Relaxed point defects in ZrHf3C4 (Cmmm)

Each is one defect in a periodic cell, named by the atoms that it adds and removes. Nearby atoms may have rearranged, and its site needn't be the most stable one. Unless it was free, the lattice is the bulk crystal's, which may come from another functional.

Cu in place of one Hf atom (C32CuHf23Zr8), relaxed in r2SCAN:
64
Lattice="0 6.5877 -6.5876 0 6.5877 6.5876 9.3163 0 0" pbc="T T T"
C 4.662 4.931 -4.906
Hf 2.348 4.954 -4.949
Hf 6.976 4.954 -4.949
C 4.662 8.248 -4.906
Hf 0.004 3.296 -3.292
C 2.321 3.296 -3.292
Zr 4.662 3.296 -3.292
C 7.003 3.296 -3.292
Zr 0.004 6.59 -3.295
C 2.353 6.59 -3.303
Hf 4.662 6.59 -3.31
C 6.971 6.59 -3.303
Hf 2.348 1.637 -1.636
Hf 6.976 1.637 -1.636
C 0.004 1.665 -1.645
C 0.004 4.924 -1.646
Hf 2.335 4.941 -1.646
Hf 6.989 4.941 -1.646
C 4.662 4.958 -1.644
Hf 2.335 8.239 -1.646
C 4.662 8.222 -1.644
Hf 6.989 8.239 -1.646
C 0.004 8.255 -1.646
C 0.004 11.515 -1.645
Zr 0.004 0.002 0.001
C 2.305 0.002 0.001
Cu 4.662 0.002 0.002
C 7.019 0.002 0.001
Hf 0.004 3.292 0.001
C 2.33 3.283 0.001
Zr 4.662 3.271 0.001
C 6.995 3.283 0.001
Zr 0.004 6.59 0.001
C 2.346 6.59 0.001
Hf 4.662 6.59 0.001
C 6.978 6.59 0.001
Hf 0.004 9.887 0.001
C 2.33 9.896 0.001
Zr 4.662 9.909 0.001
C 6.995 9.897 0.001
Hf 2.348 1.637 1.638
Hf 6.976 1.638 1.639
C 0.004 1.665 1.648
C 0.004 4.924 1.649
Hf 2.335 4.941 1.649
Hf 6.989 4.941 1.649
C 4.662 4.958 1.647
Hf 2.335 8.239 1.649
C 4.662 8.222 1.647
Hf 6.989 8.239 1.649
C 0.004 8.255 1.649
C 0.004 11.515 1.648
Hf 0.004 3.296 3.295
C 2.321 3.296 3.295
Zr 4.662 3.296 3.295
C 7.003 3.296 3.295
Zr 0.004 6.59 3.298
C 2.353 6.59 3.306
Hf 4.662 6.59 3.313
C 6.971 6.59 3.306
C 4.662 4.931 4.909
C 4.662 8.248 4.909
Hf 2.348 4.954 4.952
Hf 6.976 4.955 4.952

Cu in place of one Zr atom (C32CuHf24Zr7), relaxed in r2SCAN:
64
Lattice="0 6.5877 -6.5876 0 6.5877 6.5876 9.3163 0 0" pbc="T T T"
C 4.658 4.958 -4.942
C 4.658 8.217 -4.942
Hf 0 3.294 -3.294
C 2.317 3.294 -3.294
Zr 4.658 3.294 -3.294
C 7 3.294 -3.294
Zr 0 6.588 -3.324
C 2.332 6.588 -3.308
Hf 4.658 6.588 -3.298
C 6.985 6.588 -3.308
C 0 1.69 -1.668
C 0 11.485 -1.668
Hf 2.311 1.635 -1.633
Hf 7.006 1.635 -1.633
C 0 4.925 -1.649
Hf 2.326 4.939 -1.65
Hf 6.99 4.939 -1.65
C 4.658 4.956 -1.649
Hf 2.326 8.236 -1.65
C 4.658 8.219 -1.649
Hf 6.99 8.236 -1.65
C 0 8.25 -1.649
Hf 2.311 11.54 -1.633
Hf 7.006 11.54 -1.633
Cu 0 0 0
C 2.37 0 0
Hf 4.658 0 0
C 6.946 0 0
Hf 0 3.272 0
C 2.308 3.282 0
Zr 4.658 3.291 0
C 7.008 3.282 0
Zr 0 6.588 0
C 2.338 6.588 0
Hf 4.658 6.588 0
C 6.978 6.588 0
Hf 0 9.903 0
C 2.308 9.894 0
Zr 4.658 9.885 0
C 7.008 9.894 0
Hf 2.311 1.635 1.633
Hf 7.006 1.635 1.633
C 0 4.925 1.649
Hf 2.326 4.939 1.65
Hf 6.99 4.939 1.65
C 4.658 4.956 1.649
Hf 2.326 8.236 1.65
C 4.658 8.219 1.649
Hf 6.99 8.236 1.65
C 0 8.25 1.649
Hf 2.311 11.54 1.633
Hf 7.006 11.54 1.633
C 0 1.69 1.668
C 0 11.485 1.668
Hf 0 3.294 3.294
C 2.317 3.294 3.294
Zr 4.658 3.294 3.294
C 7 3.294 3.294
Zr 0 6.588 3.324
C 2.332 6.588 3.308
Hf 4.658 6.588 3.298
C 6.985 6.588 3.308
C 4.658 4.958 4.942
C 4.658 8.217 4.942

Cu in place of one C atom (C31CuHf24Zr8), relaxed in r2SCAN:
64
Lattice="0 6.5877 -6.5876 0 6.5877 6.5876 9.3163 0 0" pbc="T T T"
Hf 6.993 4.92 -4.917
C 4.664 4.959 -4.938
C 4.664 8.221 -4.938
Hf 2.328 4.826 -4.822
C 2.319 3.296 -3.292
Zr 4.695 3.296 -3.292
C 7.003 3.296 -3.292
Hf 9.287 3.296 -3.292
Zr 0.003 6.59 -3.291
C 2.344 6.59 -3.287
Hf 4.662 6.59 -3.293
C 6.98 6.59 -3.287
Hf 2.328 1.766 -1.763
Hf 6.993 1.672 -1.668
C 0.003 1.669 -1.649
C -0.001 4.93 -1.643
Hf 6.99 4.949 -1.639
Hf 2.333 4.966 -1.622
C 4.665 4.962 -1.643
C -0.001 8.25 -1.643
Hf 2.333 8.214 -1.622
C 4.665 8.218 -1.643
Hf 6.99 8.23 -1.639
C 0.003 11.51 -1.649
Cu 2.353 0.003 0.002
Hf 4.83 0.002 0.001
C 6.987 0.002 0.001
Zr 9.17 0.002 0.002
Hf 0.003 3.298 0.001
C 2.32 3.302 0.001
Zr 4.661 3.294 0.001
C 7.003 3.301 0.001
C 2.344 6.59 0.002
Hf 4.671 6.59 0.001
C 6.979 6.59 0.001
Zr 9.31 6.59 0.001
Hf 0.003 9.882 0.001
C 2.32 9.878 0.001
Zr 4.661 9.885 0.001
C 7.002 9.879 0.001
C -0.001 4.93 1.645
Hf 6.99 4.949 1.642
Hf 2.333 4.966 1.625
C 4.665 4.961 1.646
C -0.001 8.25 1.645
Hf 2.333 8.213 1.625
C 4.665 8.218 1.646
Hf 6.99 8.23 1.642
C 0.003 1.669 1.651
Hf 6.993 1.672 1.671
C 0.003 11.51 1.651
Hf 2.328 1.766 1.765
C 2.319 3.296 3.295
Zr 4.695 3.296 3.295
C 7.003 3.296 3.295
Hf 9.287 3.296 3.295
Zr 0.003 6.59 3.294
C 2.344 6.59 3.29
Hf 4.662 6.59 3.296
C 6.98 6.59 3.29
Hf 2.328 4.826 4.825
Hf 6.993 4.92 4.919
C 4.664 4.959 4.941
C 4.664 8.221 4.941
